Relaxed structures from a DFT study of an N dangling bond (backed by two Si) near the interface of Si3N4 on Si(001)

They can include metastable forms and reference structures, such as a clean host or a free molecule. Learned potentials proposed many of the starting structures, and made any amorphous part.

A reaction's end (H17N72Si163, net moment 1 μB), relaxed in r2SCAN:
252
Lattice="11.5491 0 0 0 11.5491 0 0.5542 0.4135 28.1478" pbc="T T T"
Si 6.613 8.868 0.022
N 6.942 3.576 0.07
N 11.438 5.021 0.133
N 6.553 10.586 0.113
H 0.101 6.005 0.255
N 4.063 3.942 0.455
N 4.164 0.209 0.573
Si 9.731 0.414 0.802
Si 9.919 4.555 0.942
Si 9.721 8.439 0.916
Si 2.511 3.455 1.134
Si 5.674 3.803 1.199
Si 2.559 11.513 1.234
Si 2.838 7.718 1.326
Si 5.659 11.375 1.392
Si 5.236 7.82 1.539
Si 9.969 2.354 2.226
Si 2.14 5.66 2.345
Si 9.767 6.387 2.379
Si 6.003 1.898 2.547
Si 5.89 5.802 2.501
Si 9.65 10.14 2.5
Si 2.175 9.625 2.578
Si 2.282 1.804 2.703
Si 5.717 9.656 2.931
Si 8.034 2.15 3.72
Si 0.187 6.034 3.688
Si 0.213 2.135 3.782
Si 7.874 6.042 3.766
Si 0.113 9.863 3.773
Si 3.98 5.762 3.891
Si 4.166 1.92 4.044
Si 7.823 9.839 3.953
Si 3.846 9.73 4.225
Si 0.187 4.098 5.113
Si 7.931 4.071 5.114
Si 0.171 7.906 5.148
Si 0.172 0.214 5.197
Si 7.9 0.263 5.227
Si 7.855 7.875 5.246
Si 4.051 3.915 5.299
Si 3.954 7.689 5.32
Si 4.011 0.117 5.493
Si 9.83 4.048 6.515
Si 9.814 0.171 6.601
Si 2.069 4.017 6.563
Si 6.024 4.022 6.559
Si 2.026 7.835 6.615
Si 5.933 7.831 6.603
Si 9.811 7.85 6.554
Si 2.019 0.195 6.689
Si 6.018 0.177 6.684
Si 9.814 2.143 7.919
Si 9.812 5.939 7.938
Si 2.039 2.144 7.989
Si 5.98 2.138 7.98
Si 2.057 5.92 7.96
Si 5.967 5.921 7.96
Si 5.975 9.749 7.976
Si 2.069 9.76 7.975
Si 9.809 9.762 7.953
Si 4.01 2.147 9.294
Si 7.91 2.143 9.317
Si 4.01 5.95 9.287
Si 7.887 5.942 9.313
Si 11.712 5.926 9.337
Si 7.887 9.733 9.341
Si 4.021 9.766 9.306
Si 11.687 2.144 9.351
Si 11.718 9.738 9.353
Si 4.016 0.179 10.593
Si 7.891 0.177 10.603
Si 11.716 0.17 10.627
Si 3.998 4.063 10.68
Si 7.879 4.059 10.715
Si 11.715 4.055 10.743
Si 4.014 7.84 10.698
Si 7.872 7.813 10.74
Si 11.727 7.812 10.747
Si 5.949 0.218 11.921
Si 2.104 0.2 11.957
Si 5.913 4.081 12.043
Si 9.798 11.667 11.967
Si 2.111 4.076 12.097
Si 9.796 4.067 12.092
Si 2.119 7.826 12.122
Si 5.917 7.824 12.1
Si 9.796 7.779 12.109
Si 5.879 2.122 13.312
Si 9.804 2.055 13.267
Si 2.073 9.852 13.33
Si 5.974 9.866 13.276
Si 2.145 2.099 13.352
Si 9.794 9.755 13.354
Si 2.14 5.927 13.602
Si 5.879 5.909 13.56
Si 9.801 5.914 13.594
Si 7.851 2.017 14.529
Si 11.727 2.022 14.594
Si 4.045 10.02 14.574
Si 7.859 9.736 14.677
Si 11.707 9.777 14.714
Si 4.024 2.191 14.792
Si 7.808 5.842 14.921
Si 11.762 5.922 14.988
Si 4.025 5.923 15.118
Si 7.849 11.717 15.923
Si 4.119 8.219 15.975
Si 11.639 11.725 16.02
Si 4.013 0.279 16.128
Si 7.867 3.738 16.078
Si 11.718 3.79 16.098
Si 7.771 7.864 16.146
Si 11.839 7.978 16.244
Si 3.996 3.803 16.577
H 9.611 9.789 17.119
Si 9.682 0.68 17.285
Si 9.798 3.153 17.284
Si 9.741 8.302 17.306
Si 2.358 8.68 17.399
Si 6.03 11.699 17.394
Si 1.989 11.788 17.404
Si 5.907 8.526 17.467
Si 6.174 3.214 17.648
Si 1.807 3.308 17.737
N 6.074 10.129 18.181
N 2.108 10.247 18.258
N 6.283 1.548 18.458
N 1.623 1.64 18.483
N 2.769 7.43 18.544
N 5.654 7.369 18.735
H 6.385 6.667 18.811
N 9.809 3.993 18.873
N 6.653 4.333 18.943
N 1.337 4.522 18.942
H 11.585 7.18 18.897
H 6.799 10.092 18.909
N 4.018 5.094 19.434
Si 4.178 6.828 19.407
N 11.13 9.896 19.438
Si 9.925 11.16 19.405
Si 1.354 7.331 19.542
Si 9.819 8.719 19.611
Si 8.23 4.065 19.674
Si 11.333 4.245 19.765
Si 1.243 10.151 19.795
Si 0.782 1.369 20.06
N 8.743 10.082 20.113
N 10.667 0.875 20.228
Si 6.421 1.686 20.224
Si 5.372 4.3 20.189
Si 2.472 4.889 20.269
H 10.047 1.654 20.422
N 1.635 8.732 20.545
N 7.829 2.621 20.617
N 5.107 2.704 20.699
N 0.511 2.926 20.67
N 1.749 6.332 20.817
N 1.593 11.536 20.809
H 4.012 10.271 20.869
N 9.296 7.763 20.974
H 6.123 8.658 21.049
N 8.396 5.052 21.081
N 4.16 7.172 21.178
N 10.954 5.069 21.268
N 5.994 0.563 21.508
Si 2.585 7.728 21.528
H 6.519 5.794 21.608
Si 8.35 9.22 21.596
N 5.782 5.102 21.664
Si 9.598 6.156 21.679
N 6.625 9.223 21.734
N 3.09 4.371 21.815
N 3.992 10.4 21.883
Si 8.301 3.596 22
Si 11.251 3.493 22.057
Si 4.887 1.798 22.162
Si 4.285 5.702 22.214
Si 2.658 11.476 22.235
Si 5.705 10.573 22.3
N 3.17 1.579 22.366
N 9.786 2.782 22.388
H 11.609 8.769 22.476
Si 2.502 3.108 22.849
H 11.032 11.596 22.804
N 11.319 7.972 23.032
N 2.419 8.083 23.111
N 0.815 3.048 23.238
N 8.98 9.549 23.214
N 9.29 6.429 23.405
N 7.992 3.824 23.708
N 5.445 2.036 23.819
Si 9.83 8.089 23.816
N 2.102 10.843 23.808
N 10.896 11.543 23.813
N 8.225 0.954 23.853
Si 9.098 2.429 23.913
N 4.208 5.951 23.91
Si 1.112 7.432 23.927
N 6.062 10.824 24.003
N 1.354 5.788 24.097
H 4.449 7.926 24.233
Si 9.231 11.088 24.171
Si 2.684 9.25 24.315
Si 6.594 0.88 24.446
N 3.086 3.531 24.382
H 0.59 5.286 24.539
Si 8.379 5.354 24.479
Si 2.826 5.206 24.749
N 4.318 8.831 24.675
Si 0.803 11.546 24.776
Si 11.963 2.753 24.865
N 7.032 6.329 24.864
Si 5.492 5.671 25.013
N 10.255 2.539 25.097
Si 4.479 2.809 25.074
N 1.419 8.434 25.32
Si 5.579 9.762 25.295
N 1.288 1.493 25.543
N 10.116 8.399 25.533
N 5.249 4.158 25.785
N 8.812 10.825 25.835
N 11.93 4.091 25.934
N 9.11 4.949 26.013
N 11.895 10.711 26.146
N 6.588 1 26.194
Si 11.672 9.03 26.248
N 3.936 1.739 26.319
Si 10.272 3.767 26.267
N 6.978 8.849 26.266
Si 8.823 9.202 26.337
N 2.814 5.336 26.49
N 5.167 6.552 26.543
Si 6.783 7.063 26.477
N 4.733 10.583 26.503
Si 2.316 1.718 26.938
Si 5.042 0.626 26.994
H 4.036 10.034 26.987
Si 8.005 11.896 27.03
Si 4.455 5.087 27.062
Si 1.427 4.573 27.17
H 10.204 3.286 27.654
Si 8.542 5.256 27.675
N 7.748 6.689 27.732
Si 12.022 11.048 27.823
N 9.042 1.276 27.927
N 2.071 3.177 27.945
H 2.997 8.315 28.049
N 8.897 9.067 28.04
N 11.644 9.22 28.023
N 2.045 11.882 27.997
H 7.858 3.032 28.144
